Relaxed structures: amorphous SiO2/HfO2 with an oxide layer of 75% Cs and 25% Mo

Each slab has the added oxide between SiO2 below and HfO2 above. Learned potentials melted, quenched and relaxed it. DFT then relaxed only its middle, for up to 12 steps.

A slab (Cs6Hf24Mo2O105Si24), relaxed in r2SCAN:
161
Lattice="10.5 0 0 0 10.5 0 0 0 31" pbc="T T F"
O 0.493 5.216 5.369
O 2.573 7.153 5.557
O 10.473 7.84 5.812
O 10.097 2.412 5.973
Si 1.056 6.641 5.995
O 5.292 7.533 6.077
O 3.752 9.564 6.109
O 7.954 8.522 6.222
Si 0.107 3.94 6.361
O 7.368 5.939 6.437
Si 3.743 7.962 6.409
O 5.491 1.182 6.576
Si 6.806 7.455 6.692
O 10.063 10.273 6.699
O 2.925 1.389 6.848
Si 9.496 8.738 6.764
Si 4.159 0.345 7.001
O 8.011 1.134 7.109
Si 9.605 1.288 7.081
O 1.523 3.655 7.065
O 6.892 3.44 7.229
O 9.396 4.462 7.299
Si 6.64 1.864 7.507
Si 7.82 4.749 7.462
O 1.114 6.364 7.587
Si 2.595 2.684 7.739
O 3.295 7.754 7.974
O 3.906 3.559 8.058
O 6.683 7.696 8.304
O 9.544 8.254 8.326
O 5.128 5.672 8.526
O 4.412 10.347 8.538
O 10.08 1.79 8.575
Si 2.109 6.927 8.719
O 7.615 5.301 8.981
O 6.284 1.548 9.072
O 2.072 2.208 9.175
Si 4.027 4.717 9.179
Si 6.416 6.373 9.189
O 2.735 5.636 9.461
Si 5.56 0.211 9.652
Si 0.539 2.332 9.767
O 1.155 7.657 9.781
Si 10.228 8.443 9.78
O 6.695 9.611 9.975
O 0.227 3.908 10.147
O 0.18 9.902 10.263
O 4.272 4.001 10.649
O 6.169 6.655 10.742
O 8.902 8.145 10.695
O 5.042 0.775 11.046
Si 7.777 9.251 11.139
O 0.157 1.682 11.19
Cs 7.327 3.172 11.432
O 8.539 0.129 11.551
Si 0.45 4.571 11.619
Si 10.246 0.16 11.665
O 0.039 6.155 11.721
O 3.007 9.655 11.691
O 2.87 1.898 11.75
Si 3.323 3.433 11.868
Si 3.714 0.486 11.954
O 2.006 4.353 12.059
Si 6.552 6.946 12.341
O 7.018 8.552 12.39
O 7.924 6.046 12.543
O 9.858 4.204 12.821
Si 9.468 5.883 13.014
Cs 2.41 7.494 13.087
O 0.128 10.208 13.106
O 4.19 3.429 13.271
O 5.413 6.666 13.365
O 4.437 0.713 13.47
Si 4.328 2.113 14.226
O 9.895 6.527 14.379
Cs 8.164 0.572 14.565
O 5.675 2.379 15.111
O 7.365 4.787 15.174
O 3.062 1.944 15.253
Cs 5.774 7.754 15.961
O 0.396 1.464 16.146
Mo 6.332 3.819 16.134
Cs 10.34 8.687 16.338
Cs 10.18 4.499 16.366
Mo 2.003 1.53 16.722
O 5.083 4.808 16.743
O 7.854 10.094 17.376
O 7.412 3.235 17.47
O 2.393 10.456 17.455
O 2.181 3.078 17.621
Hf 7.572 9.94 19.202
O 8.796 5.034 19.31
O 8.858 8.201 19.273
O 6.314 8.281 19.316
O 1.105 8.4 19.346
O 3.582 8.397 19.313
O 1.125 1.41 19.403
O 3.688 1.462 19.363
O 1.075 5.033 19.385
O 3.538 4.974 19.423
O 6.298 5.02 19.435
O 6.664 1.425 19.466
Hf 7.48 3.342 19.573
Hf 2.466 10.173 19.613
Hf 2.486 3.198 19.737
Hf 2.423 6.705 19.824
Hf 7.653 6.665 19.855
O 9.186 10.357 20.501
O 9.171 2.967 20.634
Hf 10.236 4.917 20.824
Hf 10.232 8.449 20.802
Hf 5.119 1.379 20.864
Hf 10.392 1.38 20.937
Hf 4.941 4.952 20.94
Hf 5 8.463 20.89
O 3.853 10.188 21.094
O 3.913 3.162 21.176
O 3.834 6.719 21.232
O 9.123 6.665 21.242
O 1.148 3.219 21.344
O 6.409 3.24 21.331
O 1.147 10.129 21.333
O 6.35 10.109 21.321
O 1.117 6.708 21.358
O 6.36 6.7 21.41
O 5.226 1.431 23.023
O 10.477 1.428 23.019
O 5.226 4.935 23.026
O 10.478 4.93 23.015
O 5.226 8.431 23.026
O 10.475 8.429 23.016
O 2.506 1.428 23.223
O 7.756 1.427 23.209
O 2.507 4.926 23.219
O 7.756 4.928 23.211
O 2.506 8.43 23.221
O 7.753 8.425 23.217
Hf 1.393 3.177 23.505
Hf 6.641 3.177 23.501
Hf 1.394 6.678 23.501
Hf 6.639 6.675 23.508
Hf 1.393 10.177 23.504
Hf 6.641 10.178 23.503
Hf 3.98 1.428 24.611
Hf 9.227 1.425 24.601
Hf 3.979 4.927 24.612
Hf 9.229 4.925 24.6
Hf 3.979 8.428 24.613
Hf 9.23 8.424 24.602
O 0.024 3.18 24.975
O 2.834 3.178 25.037
O 5.276 3.181 24.977
O 8.083 3.175 25.024
O 0.025 6.675 24.972
O 2.833 6.678 25.032
O 5.276 6.678 24.987
O 8.084 6.673 25.03
O 0.025 10.174 24.976
O 2.835 10.178 25.036
O 5.278 10.18 24.982
O 8.085 10.178 25.025

A slab (Cs6Hf24Mo2O105Si24), relaxed in r2SCAN:
161
Lattice="10.5 0 0 0 10.5 0 0 0 31" pbc="T T F"
O 1.396 0.926 5.48
O 4.021 1.155 5.522
O 2.792 8.955 5.527
O 6.609 2.054 5.676
O 0.823 3.657 5.786
Si 2.76 0.124 5.941
O 9.337 1.757 5.928
O 4.261 6.503 5.977
O 4.731 3.863 6.05
Si 0.438 2.083 6.17
Si 5.057 2.26 6.208
O 1.676 6.366 6.375
Si 2.963 7.455 6.358
O 9.622 5.495 6.587
Si 7.914 2.068 6.681
Si 0.707 5.04 6.724
Si 5.08 5.308 6.775
O 6.716 5.609 6.788
O 8.079 3.522 7.385
Si 8.201 5.135 7.357
O 2.84 0.066 7.56
O 0.707 1.94 7.752
O 5.08 1.998 7.821
O 3.342 8.028 7.835
O 7.493 1.018 7.871
O 5.368 9.921 8.134
O 1.086 4.467 8.236
O 4.499 5.243 8.305
Si 3.788 9.513 8.328
Si 6.01 0.874 8.55
O 8.447 5.785 8.814
Si 0.792 3.009 8.955
O 9.278 8.065 9.613
O 9.81 2.78 9.662
Si 4.571 5.886 9.81
O 3.338 9.525 9.871
Si 9.264 6.492 10.004
O 9.137 0.186 10.11
O 6.06 0.966 10.137
O 1.8 2.874 10.221
O 3.285 6.824 10.166
O 5.844 6.874 10.152
O 0.318 6.106 10.331
Si 8.803 9.204 10.655
Si 9.331 1.662 10.755
O 4.7 4.624 10.803
Si 3.212 8.276 10.893
O 7.21 8.956 10.857
O 8.527 6.167 11.425
Si 6.067 7.951 11.383
O 7.975 2.07 11.511
Si 6.493 1.307 11.695
Si 1.137 2.889 11.723
O 1.854 8.499 11.715
O 0.099 1.632 11.834
O 4.571 8.453 11.805
Si 0.781 5.708 11.851
O 0.168 4.194 12.022
O 9.651 9.007 12.015
O 5.384 2.442 12.096
Si 5.301 4.025 12.173
O 2.336 5.46 12.228
O 6.783 4.579 12.493
Si 7.589 5.94 12.714
Si 0.531 8.453 12.719
O 6.509 0.219 12.816
O 6.598 7.225 12.757
O 2.263 2.933 12.876
O 0.252 6.83 12.889
O 4.379 4.418 13.447
Si 2.741 4.452 13.498
Cs 3.322 0.099 13.768
O 0.769 9.223 14.046
O 8.286 5.778 14.196
Cs 9.895 3.1 14.619
Cs 8.496 10.014 14.796
O 2.153 4.808 14.888
O 1.91 1.724 15.824
Mo 8.113 5.898 16.088
Cs 4.745 7.31 16.07
Cs 1.193 7.462 16.135
Cs 4.888 2.274 16.248
O 7.718 7.55 16.299
O 6.822 4.875 16.693
O 9.687 5.421 16.729
O 3.295 9.648 16.975
O 10.427 0.267 17.189
Mo 1.091 1.658 17.334
O 10.493 3.051 17.37
O 2.266 2.765 18.511
O 8.325 3.41 18.833
O 8.331 5.905 18.836
O 1.251 8.471 18.778
O 5.193 8.54 18.784
Hf 3.389 9.727 18.847
O 1.549 0.515 18.949
O 5.091 0.572 18.878
O 4.993 3.334 18.859
Hf 10.018 4.615 18.907
O 1.489 5.525 18.865
O 4.876 5.814 18.871
O 8.472 8.643 18.879
O 8.38 0.621 18.968
Hf 6.666 4.535 19.248
Hf 10.192 9.769 19.216
Hf 3.281 4.493 19.303
Hf 6.765 9.78 19.362
O 10.42 3.063 20.21
Hf 1.427 7.146 20.315
Hf 4.994 1.914 20.418
Hf 8.524 2.007 20.365
Hf 4.96 7.212 20.377
Hf 8.478 7.219 20.41
O 3.204 8.255 20.373
Hf 1.64 1.899 20.47
O 6.725 3.084 20.687
O 10.145 5.768 20.717
O 10.21 8.318 20.721
O 3.286 0.58 20.831
O 10.257 0.58 20.838
O 3.25 3.161 20.807
O 6.69 5.798 20.84
O 6.735 8.338 20.767
O 6.7 0.574 20.914
O 3.212 5.811 20.867
O 1.475 1.708 22.523
O 4.984 1.708 22.525
O 8.474 1.708 22.526
O 1.479 6.959 22.523
O 4.982 6.957 22.524
O 8.476 6.958 22.524
O 1.479 4.428 22.712
O 4.981 4.427 22.714
O 8.483 4.428 22.716
O 1.475 9.679 22.726
O 4.978 9.678 22.723
O 8.473 9.677 22.725
Hf 3.226 0.29 23.007
Hf 6.726 0.295 23.012
Hf 10.223 0.291 23.009
Hf 3.23 5.542 23.001
Hf 6.731 5.544 23.001
Hf 10.23 5.542 23.002
Hf 1.477 2.955 24.106
Hf 4.979 2.956 24.108
Hf 8.479 2.957 24.11
Hf 1.475 8.201 24.112
Hf 4.977 8.203 24.112
Hf 8.473 8.202 24.113
O 3.227 1.656 24.479
O 6.727 1.66 24.488
O 10.224 1.657 24.482
O 3.228 4.098 24.526
O 6.729 4.102 24.527
O 10.231 4.1 24.532
O 3.226 6.903 24.479
O 6.728 6.905 24.483
O 10.227 6.905 24.481
O 3.226 9.345 24.535
O 6.724 9.349 24.541
O 10.223 9.346 24.537

A slab (Cs6Hf24Mo2O105Si24), relaxed in r2SCAN:
161
Lattice="10.5 0 0 0 10.5 0 0 0 31" pbc="T T F"
O 1.267 0.123 5.464
O 2.345 2.781 5.636
O 0.49 7.967 5.568
O 6.557 0.323 5.658
O 9.202 10.196 5.705
O 3.813 0.568 5.776
O 9.549 5.747 5.957
Si 0.176 9.542 6.036
Si 2.338 1.19 6.093
O 1.743 5.409 6.121
O 5.148 8.707 6.065
O 7.135 4.186 6.282
O 4.388 4.452 6.349
Si 5.132 10.328 6.321
Si 0.481 6.482 6.354
O 7.004 6.656 6.377
Si 2.765 4.144 6.491
Si 7.849 10.387 6.589
Si 8.097 5.47 6.658
Si 6.256 7.944 6.996
Si 5.749 4.013 7.172
O 7.51 8.94 7.26
O 1.971 1.234 7.677
O 5.652 2.505 7.726
O 0.181 9.492 7.65
O 5.297 0.058 7.947
O 7.8 0.941 7.851
O 0.517 6.892 7.928
O 2.685 3.723 8.061
O 8.501 5.274 8.233
O 5.387 7.601 8.327
Si 6.307 1.23 8.498
O 5.978 4.854 8.563
Si 0.326 8.301 8.718
Si 2.272 2.344 8.807
O 9.2 7.973 9.065
Si 5.725 6.29 9.314
Si 8.657 6.476 9.371
O 3.584 2.047 9.788
O 1.022 2.348 9.889
O 1.234 8.686 9.922
O 7.145 6.653 9.964
O 6.437 1.126 10.054
Cs 9.433 0.239 10.373
O 4.566 6.238 10.454
Cs 3.919 9.25 10.513
O 9.599 5.982 10.565
Si 3.961 2.41 11.376
O 1.206 4.418 11.357
Si 1.139 2.814 11.467
O 4.344 3.959 11.587
Si 6.601 1.025 11.726
Si 4.323 5.532 11.933
O 4.995 1.377 12.047
O 6.78 9.895 12.026
O 2.502 2.156 12.082
Si 9.271 6.41 12.082
O 7.83 1.83 12.159
O 8.434 7.766 12.255
O 0.038 2.39 12.592
O 8.547 5.119 12.591
O 2.853 5.934 12.601
Si 1.337 5.361 12.659
O 0.261 6.572 12.778
O 5.349 6.228 12.933
Si 7.638 8.94 13.104
O 6.38 3.613 13.601
Cs 0.879 9.679 13.55
Si 7.689 4.427 13.747
O 1.012 4.379 13.947
O 6.456 8.265 14.048
O 8.685 9.742 13.955
Si 10.402 3.134 14.064
Si 5.983 6.719 14.387
O 8.954 3.647 14.539
O 7.317 5.79 14.61
O 0.412 2.145 15.253
O 5.038 6.626 15.671
O 4.167 1.912 15.925
Cs 6.741 0.009 16.028
Cs 2.444 6.024 16.136
O 1.108 8.732 16.75
Cs 6.873 4.661 17.084
Hf 0.532 2.156 17.225
O 9.007 8.074 17.283
O 2.101 0.806 17.529
Mo 3.543 1.981 17.479
O 2.159 3.313 17.452
O 9.718 0.428 17.725
Mo 10.254 9.137 17.689
O 9.832 3.632 17.875
O 4.586 3.414 18.333
O 4.678 0.692 18.381
O 0.165 9.165 19.549
O 0.34 1.927 19.667
Hf 9.4 3.649 19.735
O 8.005 9.512 19.685
O 8.163 2.044 19.817
O 8.226 5.241 19.759
O 2.714 5.647 19.792
O 2.779 8.962 19.82
Hf 9.435 0.361 20.04
Hf 4.108 0.076 20.139
O 3.176 2.047 20.087
Hf 4.076 4.017 20.105
O 5.314 5.863 20.248
Hf 3.93 7.302 20.178
O 5.279 8.727 20.323
O 0.385 3.982 21.131
O 5.702 3.582 21.186
O 5.706 0.522 21.265
Hf 1.586 2.04 21.305
Hf 7.051 5.448 21.271
Hf 1.365 9.036 21.348
Hf 6.999 9.169 21.266
Hf 6.969 2.073 21.448
O 0.466 7.25 21.409
Hf 1.491 5.606 21.474
O 0.329 0.281 21.562
O 2.824 0.227 21.836
O 7.688 7.31 21.795
O 8.226 0.34 21.879
O 8.18 3.758 21.906
O 2.839 3.853 21.865
O 3.017 7.27 21.891
O 1.701 2.051 23.515
O 6.947 2.057 23.52
O 1.692 5.555 23.518
O 6.944 5.551 23.505
O 1.694 9.045 23.52
O 6.947 9.046 23.513
O 4.225 2.049 23.713
O 9.474 2.053 23.708
O 4.218 5.551 23.707
O 9.472 5.553 23.717
O 4.222 9.049 23.708
O 9.473 9.054 23.721
Hf 3.11 0.299 23.999
Hf 8.361 0.303 24.004
Hf 3.109 3.8 23.998
Hf 8.358 3.803 23.998
Hf 3.104 7.3 24.002
Hf 8.36 7.302 23.998
Hf 0.444 2.053 25.097
Hf 5.693 2.05 25.103
Hf 5.695 5.55 25.09
Hf 0.443 5.552 25.106
Hf 5.693 9.047 25.096
Hf 0.445 9.051 25.107
O 1.738 0.302 25.47
O 4.547 0.298 25.526
O 6.987 0.3 25.471
O 9.798 0.309 25.532
O 1.738 3.804 25.47
O 4.547 3.801 25.524
O 6.987 3.807 25.47
O 9.796 3.801 25.527
O 1.737 7.303 25.48
O 4.546 7.3 25.523
O 6.986 7.297 25.466
O 9.795 7.303 25.532

A slab (Cs6Hf24Mo2O105Si24), relaxed in r2SCAN:
161
Lattice="10.5 0 0 0 10.5 0 0 0 31" pbc="T T F"
O 7.506 3.908 5.327
O 5.923 6.235 5.517
O 10.264 2.8 5.605
Si 8.931 3.667 6.113
Si 6.281 4.722 6.088
O 3.517 6.931 6.146
O 1.143 0.468 6.235
O 2.437 2.69 6.241
O 4.933 3.802 6.16
O 5.306 8.948 6.159
O 9.44 5.187 6.423
Si 5.055 7.336 6.383
O 4.754 1.205 6.453
Si 0.943 2.064 6.52
O 1.452 8.335 6.641
Si 3.985 2.627 6.79
O 1.377 5.684 6.966
Si 2.263 7.018 7.149
Si 4.836 10.209 7.117
Si 1.723 9.815 7.22
O 8.547 2.899 7.496
O 3.308 9.922 7.545
O 6.855 5.044 7.578
Si 10.419 5.594 7.644
O 5.298 7.05 7.97
O 0.447 2.175 8.09
O 3.798 2.827 8.394
O 10.167 6.987 8.421
O 5.816 10.239 8.423
Si 6.586 6.3 8.562
O 7.691 7.498 8.627
O 1.031 9.946 8.641
Si 9.658 3 8.675
O 2.628 7.058 8.729
O 10.247 4.505 8.827
Si 9.065 7.526 9.49
Si 5.903 0.207 9.966
Si 3.933 2.518 10.008
O 6.412 5.626 9.997
O 9.643 8.914 10.039
O 8.969 2.621 10.07
Si 0.687 9.405 10.114
O 5.355 1.736 10.151
Si 2.647 7.051 10.305
O 2.747 1.61 10.637
O 7.361 0.057 10.667
O 1.651 8.239 10.725
O 8.733 6.622 10.804
O 4.184 7.188 10.808
O 4.939 9.711 10.81
O 3.874 3.827 10.986
O 2.087 5.712 11.013
O 0.891 0.021 11.222
Si 7.391 5.844 11.261
Si 8.689 3.105 11.603
O 7.778 4.424 11.843
Si 2.117 0.825 11.928
Si 2.961 4.746 11.99
Si 7.632 0.377 12.274
O 10.112 3.368 12.269
O 6.454 6.667 12.31
Si 4.843 6.938 12.269
O 7.808 1.994 12.35
Si 4.795 9.806 12.425
O 3.385 0.049 12.67
O 4.028 5.667 12.869
O 8.924 10.307 13.015
O 6.166 10.495 12.984
O 1.974 4.088 13.066
O 4.629 8.317 13.101
O 1.372 1.44 13.171
Si 0.34 4.113 13.565
O 10.341 5.567 13.891
Hf 10.152 1.067 14.256
Cs 1.408 7.939 14.255
O 5.946 2.877 14.564
O 0.075 3.05 14.787
Cs 7.685 5.435 15.173
O 8.287 1.31 15.334
Cs 3.061 2.589 15.399
O 0.463 0.051 15.55
Mo 6.647 1.848 15.756
O 5.568 0.529 16.13
O 6.809 2.868 17.247
O 3.631 7.237 17.361
O 3.882 4.455 17.634
Cs 10.163 2.461 17.828
Cs 3.208 10.139 17.883
Cs 7.285 9.071 17.989
O 6.128 6.133 18.121
Mo 4.293 5.998 18.36
O 7.92 1.121 19.318
Hf 6.576 2.644 19.314
O 4.655 1.955 19.637
O 7.96 4.07 19.623
O 2.695 5.588 19.652
O 5.334 4.376 19.908
O 1.572 3.075 20.061
O 4.909 6.981 20.077
O 5.055 9.806 20.234
O 1.642 0.214 20.309
Hf 6.648 5.871 20.303
Hf 3.478 3.631 20.373
O 8.7 6.232 20.494
O 8.663 9.268 20.581
Hf 8.343 0.646 21.236
O 6.747 2.11 21.323
O 9.705 2.291 21.331
Hf 8.813 4.138 21.43
Hf 1.771 6.051 21.411
O 0.373 7.66 21.425
Hf 4.986 0.97 21.464
Hf 1.254 1.754 21.498
Hf 4.944 8.373 21.546
O 2.944 7.691 21.568
Hf 1.604 9.237 21.628
O 6.772 7.489 21.673
Hf 8.791 7.742 21.744
O 3.292 2.185 21.8
O 0.044 4.954 22.039
O 3.206 4.827 22.052
O 7.047 4.824 22.062
O 3.494 10.042 22.178
O 6.684 10.219 22.153
O 10.447 10.387 22.161
O 1.623 1.109 23.712
O 5.124 1.113 23.712
O 8.624 1.108 23.713
O 1.622 6.356 23.696
O 5.119 6.361 23.695
O 8.626 6.357 23.699
O 1.623 3.827 23.897
O 5.125 3.832 23.899
O 8.627 3.827 23.895
O 1.622 9.082 23.904
O 5.124 9.085 23.907
O 8.622 9.081 23.903
Hf 3.373 4.943 24.178
Hf 6.876 4.943 24.176
Hf 10.375 4.944 24.178
Hf 3.373 10.196 24.194
Hf 6.874 10.197 24.197
Hf 10.373 10.196 24.195
Hf 1.623 2.359 25.294
Hf 5.125 2.361 25.294
Hf 8.626 2.361 25.294
Hf 1.622 7.603 25.285
Hf 5.122 7.603 25.285
Hf 8.623 7.605 25.287
O 6.871 6.309 25.649
O 3.374 1.061 25.67
O 6.874 1.064 25.671
O 10.376 1.062 25.671
O 3.372 3.504 25.71
O 6.877 3.506 25.709
O 10.373 3.506 25.713
O 3.371 6.306 25.653
O 10.376 6.307 25.655
O 3.371 8.747 25.715
O 6.874 8.749 25.718
O 10.371 8.749 25.716

A slab (Cs6Hf24Mo2O105Si24), relaxed in r2SCAN:
161
Lattice="10.5 0 0 0 10.5 0 0 0 31" pbc="T T F"
O 0.204 5.249 5.454
O 2.096 7.242 5.587
O 9.776 2.42 5.708
O 10 7.893 5.809
O 7.37 8.236 5.792
O 7.091 1.838 5.854
O 4.869 7.239 5.923
O 8.949 10.359 5.918
Si 0.604 6.722 6.074
Si 8.625 1.405 6.34
Si 10.411 3.842 6.29
Si 3.409 7.758 6.431
Si 8.78 8.806 6.39
O 4.255 3.054 6.459
O 3.461 9.398 6.456
Si 6.324 7.329 6.644
Si 5.748 2.313 6.741
O 7.015 5.874 6.834
O 1.421 3.504 6.873
O 9.135 4.276 7.203
O 5.224 0.851 7.263
O 2.651 1.291 7.449
Si 2.862 2.906 7.38
Si 3.783 0.12 7.487
O 6.499 3.457 7.613
Si 7.624 4.631 7.657
O 0.657 6.54 7.691
O 3.221 7.095 7.91
O 8.755 1.414 7.983
O 8.639 8.682 8.039
O 6.136 8.044 8.108
Si 1.826 6.92 8.733
O 3.176 3.6 8.838
O 3.758 9.966 8.948
Si 7.291 8.768 8.998
O 7.843 4.937 9.221
O 7.026 10.352 9.246
Si 8.246 0.941 9.427
O 1.651 8.322 9.504
O 1.938 5.738 9.818
O 7.618 2.299 10.075
Si 2.59 9.534 10.054
Si 2.645 4.348 10.201
O 9.416 0.27 10.258
O 1.574 0.231 10.409
Si 8.171 3.814 10.376
O 7.666 8.058 10.372
O 9.766 3.719 10.559
O 5.709 6.403 10.937
Cs 4.821 1.661 11.069
O 1.704 3.449 11.13
O 3.901 4.619 11.192
Si 0.174 0.163 11.335
O 3.456 9.14 11.348
Si 6.781 7.461 11.555
Si 0.231 3.185 11.764
O 7.469 4.164 11.767
Si 4.704 5.73 12.026
O 0.099 1.629 12.067
O 5.869 8.616 12.234
O 0.067 9.471 12.327
O 7.724 6.647 12.585
O 3.799 6.93 12.65
Si 4.265 8.525 12.612
Si 7.26 5.14 13.048
O 10.396 4.003 13.118
O 5.624 5.117 13.228
O 4.852 1.246 13.634
Cs 0.655 7.156 13.757
Cs 7.73 0.051 13.918
O 3.989 9.243 13.982
O 8.114 4.648 14.285
Si 9.501 3.752 14.526
Si 4.366 0.236 14.736
O 9.202 2.29 14.957
O 6.725 7.674 15.118
O 10.349 4.643 15.626
O 3.053 0.461 15.667
O 5.464 0.027 15.952
Cs 0.32 0.107 16.198
Cs 4.317 4.117 16.719
Mo 6.333 7.765 16.794
O 4.636 8.179 17.005
O 0.676 2.7 17.52
Mo 0.134 4.384 17.487
O 6.74 6.16 17.522
Hf 3.971 10.375 17.453
O 7.359 9.014 17.621
O 1.461 5.534 17.733
Cs 7.517 1.992 17.964
O 2.341 9.419 17.977
O 3.287 1.578 18.208
O 9.052 4.713 18.174
O 5.36 10.483 19.195
Hf 2.015 2.307 19.505
O 3.192 4.072 19.46
O 5.969 4.148 19.469
O 0.639 4.015 19.587
O 0.56 7.352 19.58
O 3.07 7.36 19.634
O 5.751 7.441 19.558
O 0.936 0.498 19.662
Hf 7.045 5.814 19.69
Hf 6.978 9.19 19.682
Hf 1.801 9.004 19.794
Hf 2.014 5.683 19.937
O 8.225 7.623 19.99
O 8.513 10.288 20.072
O 8.847 2.284 20.668
O 3.409 2.032 20.939
O 8.664 5.418 20.925
Hf 4.679 3.892 20.974
Hf 4.708 0.519 21.104
Hf 9.978 0.631 21.066
Hf 9.855 3.834 21.147
Hf 9.814 7.257 21.093
Hf 4.476 7.441 21.097
O 3.352 9.395 21.082
O 3.459 5.638 21.393
O 5.969 5.761 21.511
O 0.367 9.138 21.496
O 5.984 9.242 21.538
O 5.851 2.174 21.577
O 0.771 2.275 21.583
O 0.694 5.708 21.579
O 4.754 0.451 23.21
O 10.005 0.452 23.209
O 4.754 3.951 23.212
O 10.005 3.95 23.206
O 4.754 7.45 23.208
O 10.004 7.457 23.208
O 7.283 0.449 23.409
O 2.033 0.455 23.403
O 7.281 3.948 23.405
O 2.033 3.954 23.405
O 2.032 7.456 23.401
O 7.282 7.452 23.407
Hf 0.919 2.204 23.692
Hf 6.167 2.198 23.695
Hf 0.918 5.706 23.689
Hf 6.168 5.7 23.694
Hf 0.915 9.206 23.69
Hf 6.168 9.201 23.695
Hf 8.755 0.45 24.797
Hf 3.502 0.452 24.795
Hf 8.755 3.949 24.792
Hf 3.504 3.953 24.797
Hf 3.502 7.454 24.792
Hf 8.755 7.453 24.795
O 2.357 2.205 25.221
O 4.799 2.201 25.169
O 7.608 2.201 25.222
O 10.05 2.204 25.165
O 2.358 5.706 25.216
O 4.801 5.705 25.168
O 7.61 5.7 25.217
O 10.051 5.705 25.162
O 2.352 9.205 25.22
O 4.793 9.201 25.162
O 7.603 9.201 25.227
O 10.046 9.206 25.164

A slab (Cs6Hf24Mo2O105Si24), relaxed in r2SCAN:
161
Lattice="10.5 0 0 0 10.5 0 0 0 31" pbc="T T F"
O 7.592 0.254 5.509
O 5.003 0.852 5.499
O 8.409 8.034 5.514
O 10.147 10.115 5.735
O 2.281 0.068 5.785
O 4.732 4.597 5.949
O 7.334 5.437 5.886
Si 8.635 9.6 6.037
O 6.743 2.852 6.055
Si 6.46 1.243 6.169
O 2.041 4.934 6.223
Si 3.574 0.929 6.298
O 3.147 2.494 6.252
O 9.927 5.965 6.319
Si 8.407 6.592 6.345
Si 6.264 4.363 6.504
Si 3.355 4.049 6.637
Si 0.918 10.482 6.684
Si 0.693 5.272 7.09
O 0.814 1.424 7.406
O 8.428 9.501 7.646
O 3.861 0.274 7.773
O 6.341 0.931 7.762
O 0.218 3.897 7.755
O 7.872 6.981 7.837
O 0.94 9.397 7.888
O 5.873 8.886 7.953
O 6.105 4.55 8.136
O 3.555 4.084 8.263
O 1.153 6.205 8.318
Si 7.405 8.448 8.341
Si 5.293 10.36 8.414
Si 0.314 2.493 8.496
O 9.287 2.164 8.889
Si 4.897 4.13 9.177
O 1.458 2.473 9.625
Si 0.661 9.464 9.555
Si 0.636 6.464 9.819
O 0.078 7.984 9.923
O 5.551 2.884 10.01
O 7.333 8.62 9.993
O 5.247 10.225 10.018
O 10.026 0.061 10.139
Si 9.195 1.44 10.316
O 4.343 5.13 10.315
O 10.058 5.332 10.285
O 1.956 9.823 10.475
O 1.98 6.386 10.721
O 7.72 1.395 10.891
O 7.828 3.966 10.867
Si 5.99 9.034 10.877
Si 1.321 2.681 11.208
Si 6.72 2.758 11.197
O 5.06 7.739 11.174
O 10.099 2.678 11.292
Si 3.068 5.329 11.267
Si 9.265 4.43 11.421
O 2.163 3.991 11.636
O 1.85 1.469 12.062
Si 2.049 10.31 12.079
O 6.168 9.677 12.399
O 3.714 5.89 12.626
Si 5.065 6.893 12.634
O 3.61 10.275 12.618
O 6.188 2.671 12.654
O 9.582 4.813 12.874
O 6.406 6.225 12.992
O 1.009 9.66 13.035
Si 4.846 9.592 13.404
Cs 0.987 6.894 13.514
O 4.531 8.045 13.718
Cs 8.733 0.051 13.883
Cs 3.82 2.709 14.111
Cs 7.471 4.524 14.771
O 5.081 10.345 14.842
O 9.483 2.493 15.509
O 10.138 8.427 15.61
O 10.412 5.711 15.959
O 1.625 2.57 16.405
Si 5.436 10.11 16.444
Mo 9.806 7.132 16.698
Cs 1.994 9.843 16.695
O 7.042 10.107 16.716
Mo 10.47 2.567 16.911
O 8.01 7.097 16.942
O 5.107 8.585 17.013
O 4.62 0.667 17.362
O 10.148 1.035 17.859
Cs 4.498 4.398 17.87
O 10.034 3.952 18.003
Hf 6.912 8.484 17.987
O 0.148 7.575 18.244
O 6.245 6.917 19.189
Hf 4.547 0.886 19.438
O 2.987 2.161 19.437
O 5.752 2.389 19.374
O 8.332 9.363 19.418
O 3.333 6.367 19.54
O 5.803 9.543 19.461
O 3.236 9.482 19.627
O 8.307 2.538 19.666
Hf 9.459 0.82 19.812
O 8.858 6.046 19.837
Hf 9.63 4.102 20.023
Hf 4.538 7.885 19.965
Hf 9.776 7.908 20.109
O 0.284 9.839 20.28
O 0.989 4.584 20.526
O 0.193 2.197 20.567
O 6.022 4.524 21.009
Hf 2.094 2.659 21.086
Hf 6.793 2.67 21.057
Hf 7.118 6.121 21.098
O 0.882 7.529 21.143
Hf 2.267 5.977 21.15
Hf 2.012 9.453 21.2
Hf 6.962 9.628 21.241
O 5.761 0.788 21.315
O 5.903 7.824 21.503
O 8.407 0.638 21.574
O 2.857 0.778 21.657
O 3.226 4.256 21.701
O 8.464 4.266 21.678
O 3.31 7.846 21.682
O 8.467 7.915 21.663
O 1.998 2.545 23.306
O 7.246 2.548 23.317
O 1.995 6.049 23.31
O 7.242 6.051 23.323
O 1.993 9.54 23.306
O 7.241 9.544 23.319
O 4.526 2.544 23.507
O 9.774 2.546 23.511
O 4.525 6.044 23.504
O 9.771 6.046 23.511
O 4.522 9.542 23.512
O 9.77 9.541 23.515
Hf 3.413 0.793 23.789
Hf 8.661 0.794 23.801
Hf 3.411 4.293 23.789
Hf 8.659 4.294 23.804
Hf 3.408 7.792 23.792
Hf 8.655 7.794 23.805
Hf 0.751 2.542 24.894
Hf 5.996 2.543 24.901
Hf 0.746 6.043 24.897
Hf 5.99 6.043 24.904
Hf 0.749 9.54 24.896
Hf 5.995 9.542 24.904
O 2.044 0.79 25.26
O 4.849 0.794 25.323
O 7.291 0.795 25.272
O 10.104 0.794 25.323
O 2.044 4.289 25.263
O 4.848 4.296 25.32
O 7.291 4.291 25.278
O 10.103 4.296 25.325
O 2.044 7.795 25.27
O 4.848 7.79 25.323
O 7.291 7.798 25.284
O 10.102 7.791 25.328
